Relaxed surfaces of SiMgZn4Ru30 (P-1)

Miller indices refer to the conventional cell with roughly a = 5.4 Å, b = 7.2 Å, c = 25.7 Å, alpha = 90.4°, beta = 89.9°, gamma = 100.9°. A slab's termination, or an adsorbate's site, needn't be the most stable one. Unless it was free, the lattice is the bulk crystal's, which may come from another functional.

A (001) slab (2 Mg, 60 Ru, 2 Si and 8 Zn atoms), relaxed in RPBE:
72
Lattice="5.4939 0 0 -1.3789 7.1389 0 0 0 38.4546" pbc="T T F"
Mg 1.402 0.628 7.17
Zn 0.011 3.049 7.374
Zn 2.779 3.078 7.382
Zn 1.376 5.343 7.364
Zn 4.163 5.34 7.364
Si 4.15 0.667 7.62
Ru 0.024 1.414 9.576
Ru 2.771 1.414 9.573
Ru 1.394 3.781 9.615
Ru 4.145 3.793 9.608
Ru 0.022 6.159 9.592
Ru 2.767 6.169 9.557
Ru 1.399 0.607 11.698
Ru 4.143 0.62 11.693
Ru 0.02 2.995 11.707
Ru 2.771 2.996 11.717
Ru 1.393 5.375 11.692
Ru 4.142 5.382 11.695
Ru 0.025 1.408 13.834
Ru 2.769 1.407 13.834
Ru 1.395 3.791 13.837
Ru 4.142 3.794 13.839
Ru 0.021 6.168 13.839
Ru 2.765 6.171 13.829
Ru 1.397 0.614 16.003
Ru 4.145 0.615 16.003
Ru 0.022 2.995 16.002
Ru 2.769 2.994 16.001
Ru 1.395 5.375 16.003
Ru 4.139 5.375 16.006
Ru 0.023 1.41 18.156
Ru 2.771 1.41 18.156
Ru 1.396 3.789 18.155
Ru 4.142 3.789 18.156
Ru 0.02 6.169 18.155
Ru 2.766 6.17 18.154
Ru 1.398 0.616 20.301
Ru 4.144 0.617 20.3
Ru 0.023 2.997 20.299
Ru 2.769 2.997 20.299
Ru 1.393 5.376 20.299
Ru 4.142 5.376 20.299
Ru 0.025 1.411 22.449
Ru 2.77 1.411 22.451
Ru 1.395 3.792 22.453
Ru 4.143 3.791 22.453
Ru 0.02 6.171 22.451
Ru 2.768 6.172 22.452
Ru 1.399 0.615 24.626
Ru 4.144 0.618 24.616
Ru 0.023 2.992 24.615
Ru 2.77 2.995 24.618
Ru 1.396 5.379 24.621
Ru 4.139 5.378 24.621
Ru 1.394 3.79 26.738
Ru 4.144 3.791 26.748
Ru 0.023 1.404 26.759
Ru 2.771 1.411 26.763
Ru 0.021 6.166 26.761
Ru 2.765 6.179 26.756
Ru 0.019 2.993 28.846
Ru 2.771 3.005 28.84
Ru 1.398 0.617 28.898
Ru 4.143 0.627 28.863
Ru 1.393 5.371 28.882
Ru 4.14 5.372 28.879
Si 0.014 6.119 30.834
Zn 0.002 1.446 31.091
Zn 2.788 1.443 31.091
Zn 1.386 3.708 31.073
Zn 4.154 3.737 31.081
Mg 2.762 6.158 31.285

A (001) slab with C added as an adsorbate (1 C, 4 Mg, 120 Ru, 4 Si and 16 Zn atoms), relaxed in RPBE with the first 72 atoms held:
145
Lattice="4.115 7.1389 0 -6.8728 7.1389 0 0 0 38.4546" pbc="T T F"
Mg -5.47 7.767 5.92
Mg 0.023 7.767 5.92
Zn 0.011 3.049 6.124
Zn -2.715 3.078 6.132
Zn -4.118 5.343 6.114
Zn -1.331 5.34 6.114
Zn 1.376 5.343 6.114
Zn -4.094 10.217 6.132
Zn -1.368 10.188 6.124
Zn -2.71 12.479 6.114
Si -2.723 7.806 6.37
Si 2.771 7.806 6.37
Ru 0.024 1.414 8.326
Ru -5.472 6.159 8.342
Ru -2.727 6.169 8.307
Ru 0.022 6.159 8.342
Ru 2.767 6.169 8.307
Ru -4.101 8.553 8.323
Ru -1.355 8.553 8.326
Ru 1.393 8.553 8.323
Ru -1.349 3.793 8.358
Ru 1.394 3.781 8.365
Ru -2.728 10.932 8.358
Ru 0.015 10.92 8.365
Ru -4.101 5.375 10.442
Ru -1.352 5.382 10.445
Ru 1.393 5.375 10.442
Ru -5.474 7.746 10.448
Ru 0.02 7.746 10.448
Ru -2.729 7.759 10.443
Ru 2.765 7.759 10.443
Ru -2.731 12.521 10.445
Ru -2.723 2.996 10.467
Ru 0.02 2.995 10.457
Ru -4.102 10.135 10.467
Ru -1.359 10.134 10.457
Ru 0.025 1.408 12.584
Ru -1.352 3.794 12.589
Ru 1.395 3.791 12.587
Ru -5.473 6.168 12.589
Ru -2.729 6.171 12.579
Ru 0.021 6.168 12.589
Ru 2.765 6.171 12.579
Ru -4.104 8.546 12.584
Ru -1.354 8.547 12.584
Ru 1.39 8.546 12.584
Ru -2.731 10.933 12.589
Ru 0.016 10.93 12.587
Ru -2.725 2.994 14.751
Ru 0.022 2.995 14.752
Ru -4.099 5.375 14.753
Ru -1.354 5.375 14.756
Ru 1.395 5.375 14.753
Ru -5.476 7.753 14.753
Ru -2.728 7.754 14.753
Ru 0.018 7.753 14.753
Ru 2.766 7.754 14.753
Ru -4.104 10.133 14.751
Ru -1.357 10.134 14.752
Ru -2.733 12.514 14.756
Ru 0.023 1.41 16.906
Ru -1.352 3.789 16.906
Ru 1.396 3.789 16.905
Ru -5.474 6.169 16.905
Ru -2.727 6.17 16.904
Ru 0.02 6.169 16.905
Ru 2.766 6.17 16.904
Ru -4.102 8.549 16.906
Ru -1.356 8.549 16.906
Ru 1.392 8.549 16.906
Ru -2.731 10.928 16.906
Ru 0.017 10.928 16.905
Ru -2.725 2.995 19.05
Ru 0.021 2.995 19.048
Ru -4.101 5.375 19.049
Ru -1.353 5.375 19.048
Ru 0.018 7.756 19.049
Ru -4.104 10.135 19.048
Ru -1.357 10.134 19.049
Ru -2.732 12.513 19.048
Ru 1.392 5.375 19.054
Ru -5.476 7.754 19.05
Ru -2.729 7.756 19.05
Ru 2.766 7.756 19.05
Ru 0.022 1.409 21.202
Ru -1.351 3.79 21.209
Ru 1.395 3.791 21.199
Ru -5.476 6.168 21.199
Ru -2.727 6.169 21.199
Ru 0.021 6.168 21.196
Ru 2.766 6.169 21.197
Ru -4.103 8.548 21.199
Ru -1.356 8.549 21.2
Ru 1.392 8.547 21.209
Ru -2.732 10.93 21.212
Ru 0.016 10.928 21.203
Ru -2.723 2.995 23.365
Ru 0.03 2.995 23.366
Ru -4.101 5.376 23.366
Ru -1.348 5.381 23.372
Ru 1.395 5.378 23.383
Ru 0.023 7.748 23.373
Ru 2.766 7.748 23.368
Ru -5.476 7.753 23.373
Ru -2.732 7.754 23.359
Ru -4.108 10.134 23.367
Ru -1.358 10.135 23.364
Ru -2.739 12.516 23.375
Ru 0.025 1.4 25.508
Ru -1.34 3.792 25.487
Ru 1.4 3.807 25.5
Ru -5.477 6.163 25.51
Ru -2.739 6.18 25.493
Ru 0.033 6.163 25.524
Ru 2.747 6.164 25.513
Ru -4.101 8.545 25.502
Ru -1.361 8.544 25.491
Ru 1.4 8.547 25.502
Ru -2.734 10.929 25.508
Ru 0.019 10.926 25.476
Ru -2.718 3.011 27.577
Ru 0.025 2.994 27.58
Ru -4.093 5.361 27.618
Ru -1.379 5.375 27.602
Ru -5.472 7.749 27.626
Ru -2.734 7.768 27.603
Ru 0.019 7.79 27.613
Ru 2.772 7.763 27.608
Ru -4.102 10.14 27.595
Ru -1.343 10.11 27.58
Ru -2.746 12.506 27.644
Ru 1.398 5.357 27.913
Si -5.446 6.116 29.554
Si -0.289 6.385 29.582
Zn 0.013 1.472 29.819
Zn -1.288 3.785 29.807
Zn -4.065 8.526 29.831
Zn 1.47 8.611 29.809
Zn -2.662 10.828 29.793
Zn 0.025 10.82 29.814
Zn -1.387 8.596 29.898
C 1.154 5.384 29.967
Zn 1.514 3.478 30.056
Mg -2.834 6.126 30.11
Mg 3.012 6.243 30.282

A (001) slab (4 Mg, 120 Ru, 4 Si and 16 Zn atoms), relaxed in RPBE with the first 72 atoms held:
144
Lattice="4.115 7.1389 0 -6.8728 7.1389 0 0 0 38.4546" pbc="T T F"
Mg -5.47 7.767 5.92
Mg 0.023 7.767 5.92
Zn 0.011 3.049 6.124
Zn -2.715 3.078 6.132
Zn -4.118 5.343 6.114
Zn -1.331 5.34 6.114
Zn 1.376 5.343 6.114
Zn -4.094 10.217 6.132
Zn -1.368 10.188 6.124
Zn -2.71 12.479 6.114
Si -2.723 7.806 6.37
Si 2.771 7.806 6.37
Ru 0.024 1.414 8.326
Ru -5.472 6.159 8.342
Ru -2.727 6.169 8.307
Ru 0.022 6.159 8.342
Ru 2.767 6.169 8.307
Ru -4.101 8.553 8.323
Ru -1.355 8.553 8.326
Ru 1.393 8.553 8.323
Ru -1.349 3.793 8.358
Ru 1.394 3.781 8.365
Ru -2.728 10.932 8.358
Ru 0.015 10.92 8.365
Ru -4.101 5.375 10.442
Ru -1.352 5.382 10.445
Ru 1.393 5.375 10.442
Ru -5.474 7.746 10.448
Ru 0.02 7.746 10.448
Ru -2.729 7.759 10.443
Ru 2.765 7.759 10.443
Ru -2.731 12.521 10.445
Ru -2.723 2.996 10.467
Ru 0.02 2.995 10.457
Ru -4.102 10.135 10.467
Ru -1.359 10.134 10.457
Ru 0.025 1.408 12.584
Ru -1.352 3.794 12.589
Ru 1.395 3.791 12.587
Ru -5.473 6.168 12.589
Ru -2.729 6.171 12.579
Ru 0.021 6.168 12.589
Ru 2.765 6.171 12.579
Ru -4.104 8.546 12.584
Ru -1.354 8.547 12.584
Ru 1.39 8.546 12.584
Ru -2.731 10.933 12.589
Ru 0.016 10.93 12.587
Ru -2.725 2.994 14.751
Ru 0.022 2.995 14.752
Ru -4.099 5.375 14.753
Ru -1.354 5.375 14.756
Ru 1.395 5.375 14.753
Ru -5.476 7.753 14.753
Ru -2.728 7.754 14.753
Ru 0.018 7.753 14.753
Ru 2.766 7.754 14.753
Ru -4.104 10.133 14.751
Ru -1.357 10.134 14.752
Ru -2.733 12.514 14.756
Ru 0.023 1.41 16.906
Ru -1.352 3.789 16.906
Ru 1.396 3.789 16.905
Ru -5.474 6.169 16.905
Ru -2.727 6.17 16.904
Ru 0.02 6.169 16.905
Ru 2.766 6.17 16.904
Ru -4.102 8.549 16.906
Ru -1.356 8.549 16.906
Ru 1.392 8.549 16.906
Ru -2.731 10.928 16.906
Ru 0.017 10.928 16.905
Ru 0.023 2.996 19.05
Ru -4.101 5.376 19.05
Ru -1.352 5.376 19.05
Ru 1.393 5.375 19.05
Ru -1.356 10.135 19.05
Ru -2.731 12.515 19.05
Ru -2.725 2.997 19.051
Ru -5.475 7.754 19.052
Ru -2.729 7.755 19.05
Ru 0.019 7.754 19.052
Ru 2.765 7.755 19.05
Ru -4.104 10.135 19.051
Ru 0.025 1.408 21.201
Ru -1.351 3.79 21.205
Ru 1.395 3.79 21.205
Ru -5.474 6.17 21.203
Ru -2.727 6.17 21.204
Ru 0.02 6.17 21.203
Ru 2.767 6.17 21.204
Ru -4.103 8.549 21.203
Ru -1.354 8.547 21.201
Ru 1.391 8.549 21.203
Ru -2.73 10.929 21.205
Ru 0.017 10.929 21.204
Ru -2.724 2.995 23.368
Ru 0.023 2.992 23.366
Ru -4.099 5.379 23.373
Ru -1.354 5.378 23.372
Ru 1.396 5.379 23.373
Ru -5.473 7.754 23.377
Ru -2.73 7.756 23.366
Ru 0.021 7.754 23.377
Ru 2.764 7.756 23.366
Ru -4.103 10.134 23.369
Ru -1.356 10.131 23.366
Ru -2.733 12.517 23.372
Ru 0.023 1.404 25.51
Ru -1.348 3.791 25.498
Ru 1.394 3.79 25.489
Ru -5.472 6.166 25.512
Ru -2.728 6.178 25.507
Ru 0.022 6.166 25.511
Ru 2.767 6.178 25.507
Ru -4.1 8.55 25.514
Ru -1.355 8.543 25.51
Ru 1.393 8.549 25.514
Ru -2.727 10.93 25.499
Ru 0.016 10.929 25.489
Ru -2.722 3.006 27.59
Ru 0.019 2.993 27.598
Ru -4.1 5.373 27.635
Ru -1.353 5.373 27.629
Ru 1.394 5.372 27.633
Ru -5.475 7.76 27.647
Ru -2.73 7.766 27.614
Ru 0.02 7.759 27.648
Ru 2.765 7.766 27.614
Ru -4.101 10.144 27.591
Ru -1.359 10.132 27.597
Ru -2.731 12.513 27.631
Si -5.477 6.134 29.581
Si 0.017 6.125 29.581
Zn 0.002 1.445 29.845
Zn -1.338 3.738 29.833
Zn 1.388 3.707 29.825
Zn -4.082 8.579 29.845
Zn -1.378 8.585 29.842
Zn 1.414 8.582 29.841
Zn 0.008 10.847 29.825
Zn -2.717 10.876 29.832
Mg -2.73 6.155 30.039
Mg 2.763 6.156 30.04

A (001) slab with O added as an adsorbate (4 Mg, 1 O, 120 Ru, 4 Si and 16 Zn atoms), relaxed in RPBE with the first 72 atoms held:
145
Lattice="4.115 7.1389 0 -6.8728 7.1389 0 0 0 38.4546" pbc="T T F"
Mg -5.47 7.767 5.92
Mg 0.023 7.767 5.92
Zn 0.011 3.049 6.124
Zn -2.715 3.078 6.132
Zn -4.118 5.343 6.114
Zn -1.331 5.34 6.114
Zn 1.376 5.343 6.114
Zn -4.094 10.217 6.132
Zn -1.368 10.188 6.124
Zn -2.71 12.479 6.114
Si -2.723 7.806 6.37
Si 2.771 7.806 6.37
Ru 0.024 1.414 8.326
Ru -5.472 6.159 8.342
Ru -2.727 6.169 8.307
Ru 0.022 6.159 8.342
Ru 2.767 6.169 8.307
Ru -4.101 8.553 8.323
Ru -1.355 8.553 8.326
Ru 1.393 8.553 8.323
Ru -1.349 3.793 8.358
Ru 1.394 3.781 8.365
Ru -2.728 10.932 8.358
Ru 0.015 10.92 8.365
Ru -4.101 5.375 10.442
Ru -1.352 5.382 10.445
Ru 1.393 5.375 10.442
Ru -5.474 7.746 10.448
Ru 0.02 7.746 10.448
Ru -2.729 7.759 10.443
Ru 2.765 7.759 10.443
Ru -2.731 12.521 10.445
Ru -2.723 2.996 10.467
Ru 0.02 2.995 10.457
Ru -4.102 10.135 10.467
Ru -1.359 10.134 10.457
Ru 0.025 1.408 12.584
Ru -1.352 3.794 12.589
Ru 1.395 3.791 12.587
Ru -5.473 6.168 12.589
Ru -2.729 6.171 12.579
Ru 0.021 6.168 12.589
Ru 2.765 6.171 12.579
Ru -4.104 8.546 12.584
Ru -1.354 8.547 12.584
Ru 1.39 8.546 12.584
Ru -2.731 10.933 12.589
Ru 0.016 10.93 12.587
Ru -2.725 2.994 14.751
Ru 0.022 2.995 14.752
Ru -4.099 5.375 14.753
Ru -1.354 5.375 14.756
Ru 1.395 5.375 14.753
Ru -5.476 7.753 14.753
Ru -2.728 7.754 14.753
Ru 0.018 7.753 14.753
Ru 2.766 7.754 14.753
Ru -4.104 10.133 14.751
Ru -1.357 10.134 14.752
Ru -2.733 12.514 14.756
Ru 0.023 1.41 16.906
Ru -1.352 3.789 16.906
Ru 1.396 3.789 16.905
Ru -5.474 6.169 16.905
Ru -2.727 6.17 16.904
Ru 0.02 6.169 16.905
Ru 2.766 6.17 16.904
Ru -4.102 8.549 16.906
Ru -1.356 8.549 16.906
Ru 1.392 8.549 16.906
Ru -2.731 10.928 16.906
Ru 0.017 10.928 16.905
Ru 0.023 2.995 19.05
Ru -1.352 5.375 19.048
Ru -2.729 7.755 19.05
Ru 2.765 7.754 19.049
Ru -1.357 10.135 19.049
Ru -2.732 12.513 19.05
Ru -2.725 2.996 19.051
Ru -4.099 5.375 19.051
Ru 1.394 5.375 19.051
Ru -5.474 7.754 19.053
Ru 0.019 7.754 19.051
Ru -4.103 10.135 19.051
Ru 0.027 1.407 21.199
Ru -1.35 3.79 21.202
Ru 1.397 3.789 21.203
Ru -5.472 6.169 21.199
Ru -2.726 6.169 21.204
Ru 0.021 6.168 21.201
Ru 2.769 6.168 21.204
Ru -4.102 8.548 21.203
Ru -1.353 8.546 21.2
Ru 1.393 8.547 21.202
Ru -2.73 10.928 21.205
Ru 0.017 10.928 21.203
Ru -2.724 2.992 23.362
Ru 0.025 2.991 23.363
Ru -4.101 5.38 23.374
Ru -1.355 5.377 23.368
Ru 1.398 5.377 23.37
Ru -5.472 7.75 23.382
Ru -2.732 7.754 23.366
Ru 0.019 7.752 23.372
Ru 2.768 7.75 23.361
Ru -4.101 10.129 23.369
Ru -1.358 10.13 23.362
Ru -2.727 12.516 23.372
Ru 0.021 1.404 25.503
Ru -1.346 3.791 25.49
Ru 1.4 3.789 25.489
Ru -5.47 6.166 25.522
Ru -2.728 6.177 25.509
Ru 0.023 6.161 25.507
Ru 2.772 6.168 25.515
Ru -4.101 8.545 25.525
Ru -1.356 8.539 25.509
Ru 1.396 8.543 25.509
Ru -2.733 10.933 25.507
Ru 0.019 10.921 25.478
Ru -2.709 2.991 27.571
Ru 0.015 3.002 27.583
Ru -1.355 5.376 27.623
Ru 1.392 5.368 27.639
Ru -2.725 7.76 27.632
Ru 0.023 7.75 27.63
Ru 2.754 7.76 27.6
Ru -4.099 10.146 27.597
Ru -1.363 10.122 27.573
Ru -4.08 5.348 27.65
Ru -5.483 7.776 27.672
Ru -2.739 12.5 27.655
Si -5.382 6.182 29.517
Si -0.004 6.133 29.587
Zn -0.054 1.49 29.798
Zn 1.375 3.719 29.826
Zn -1.352 3.752 29.816
Zn -1.362 8.573 29.82
Zn 1.407 8.561 29.837
Zn 0.029 10.783 29.761
Zn -2.691 10.876 29.843
Zn -4.079 8.624 29.865
Mg 2.761 6.152 30.026
Mg -2.731 6.157 30.154
O -4.547 6.619 30.905

A (001) slab with O added as an adsorbate (4 Mg, 1 O, 120 Ru, 4 Si and 16 Zn atoms), relaxed in RPBE with the first 72 atoms held:
145
Lattice="4.115 7.1389 0 -6.8728 7.1389 0 0 0 38.4546" pbc="T T F"
Mg -5.47 7.767 5.92
Mg 0.023 7.767 5.92
Zn 0.011 3.049 6.124
Zn -2.715 3.078 6.132
Zn -4.118 5.343 6.114
Zn -1.331 5.34 6.114
Zn 1.376 5.343 6.114
Zn -4.094 10.217 6.132
Zn -1.368 10.188 6.124
Zn -2.71 12.479 6.114
Si -2.723 7.806 6.37
Si 2.771 7.806 6.37
Ru 0.024 1.414 8.326
Ru -5.472 6.159 8.342
Ru -2.727 6.169 8.307
Ru 0.022 6.159 8.342
Ru 2.767 6.169 8.307
Ru -4.101 8.553 8.323
Ru -1.355 8.553 8.326
Ru 1.393 8.553 8.323
Ru -1.349 3.793 8.358
Ru 1.394 3.781 8.365
Ru -2.728 10.932 8.358
Ru 0.015 10.92 8.365
Ru -4.101 5.375 10.442
Ru -1.352 5.382 10.445
Ru 1.393 5.375 10.442
Ru -5.474 7.746 10.448
Ru 0.02 7.746 10.448
Ru -2.729 7.759 10.443
Ru 2.765 7.759 10.443
Ru -2.731 12.521 10.445
Ru -2.723 2.996 10.467
Ru 0.02 2.995 10.457
Ru -4.102 10.135 10.467
Ru -1.359 10.134 10.457
Ru 0.025 1.408 12.584
Ru -1.352 3.794 12.589
Ru 1.395 3.791 12.587
Ru -5.473 6.168 12.589
Ru -2.729 6.171 12.579
Ru 0.021 6.168 12.589
Ru 2.765 6.171 12.579
Ru -4.104 8.546 12.584
Ru -1.354 8.547 12.584
Ru 1.39 8.546 12.584
Ru -2.731 10.933 12.589
Ru 0.016 10.93 12.587
Ru -2.725 2.994 14.751
Ru 0.022 2.995 14.752
Ru -4.099 5.375 14.753
Ru -1.354 5.375 14.756
Ru 1.395 5.375 14.753
Ru -5.476 7.753 14.753
Ru -2.728 7.754 14.753
Ru 0.018 7.753 14.753
Ru 2.766 7.754 14.753
Ru -4.104 10.133 14.751
Ru -1.357 10.134 14.752
Ru -2.733 12.514 14.756
Ru 0.023 1.41 16.906
Ru -1.352 3.789 16.906
Ru 1.396 3.789 16.905
Ru -5.474 6.169 16.905
Ru -2.727 6.17 16.904
Ru 0.02 6.169 16.905
Ru 2.766 6.17 16.904
Ru -4.102 8.549 16.906
Ru -1.356 8.549 16.906
Ru 1.392 8.549 16.906
Ru -2.731 10.928 16.906
Ru 0.017 10.928 16.905
Ru 0.023 2.996 19.05
Ru -4.101 5.375 19.049
Ru -1.352 5.376 19.049
Ru 2.765 7.756 19.048
Ru -1.356 10.136 19.05
Ru -2.732 12.515 19.05
Ru -2.726 2.996 19.051
Ru 1.394 5.375 19.052
Ru -5.475 7.755 19.051
Ru -2.729 7.756 19.05
Ru 0.019 7.755 19.054
Ru -4.104 10.136 19.051
Ru 0.025 1.408 21.202
Ru -1.352 3.79 21.206
Ru 1.395 3.79 21.204
Ru -5.473 6.17 21.202
Ru -2.726 6.17 21.204
Ru 0.02 6.17 21.201
Ru 2.768 6.17 21.204
Ru -4.102 8.55 21.202
Ru -1.354 8.547 21.199
Ru 1.391 8.549 21.203
Ru -2.73 10.93 21.205
Ru 0.017 10.93 21.203
Ru -2.727 2.993 23.367
Ru 0.026 2.991 23.365
Ru -4.1 5.377 23.37
Ru -1.351 5.379 23.37
Ru 1.393 5.379 23.376
Ru -5.474 7.756 23.375
Ru -2.726 7.759 23.365
Ru 0.02 7.755 23.378
Ru 2.763 7.755 23.363
Ru -4.105 10.133 23.367
Ru -1.356 10.131 23.364
Ru -2.735 12.519 23.369
Ru 0.019 1.4 25.513
Ru -1.347 3.785 25.486
Ru 1.398 3.787 25.498
Ru -5.473 6.167 25.51
Ru -2.728 6.179 25.492
Ru 0.023 6.169 25.514
Ru 2.763 6.177 25.518
Ru -4.098 8.549 25.514
Ru -1.354 8.545 25.518
Ru 1.392 8.547 25.525
Ru -2.728 10.934 25.491
Ru 0.016 10.93 25.49
Ru -2.718 3.013 27.598
Ru 0.016 2.989 27.601
Ru -4.089 5.379 27.635
Ru -1.371 5.363 27.589
Ru -5.473 7.757 27.64
Ru -2.731 7.757 27.621
Ru 2.768 7.769 27.612
Ru -4.085 10.136 27.579
Ru -1.363 10.148 27.582
Ru -2.727 12.513 27.629
Ru 1.403 5.357 27.674
Ru 0.01 7.771 27.683
Si -0.042 6.117 29.496
Si -5.469 6.135 29.588
Zn 0.013 1.433 29.843
Zn -1.34 3.685 29.845
Zn 1.449 3.658 29.796
Zn -4.073 8.569 29.839
Zn -1.405 8.667 29.808
Zn -2.722 10.901 29.833
Zn -0.008 10.854 29.803
Zn 1.396 8.576 29.855
Mg 2.769 6.166 30.03
Mg -2.739 6.169 30.126
O -0.929 5.657 30.852
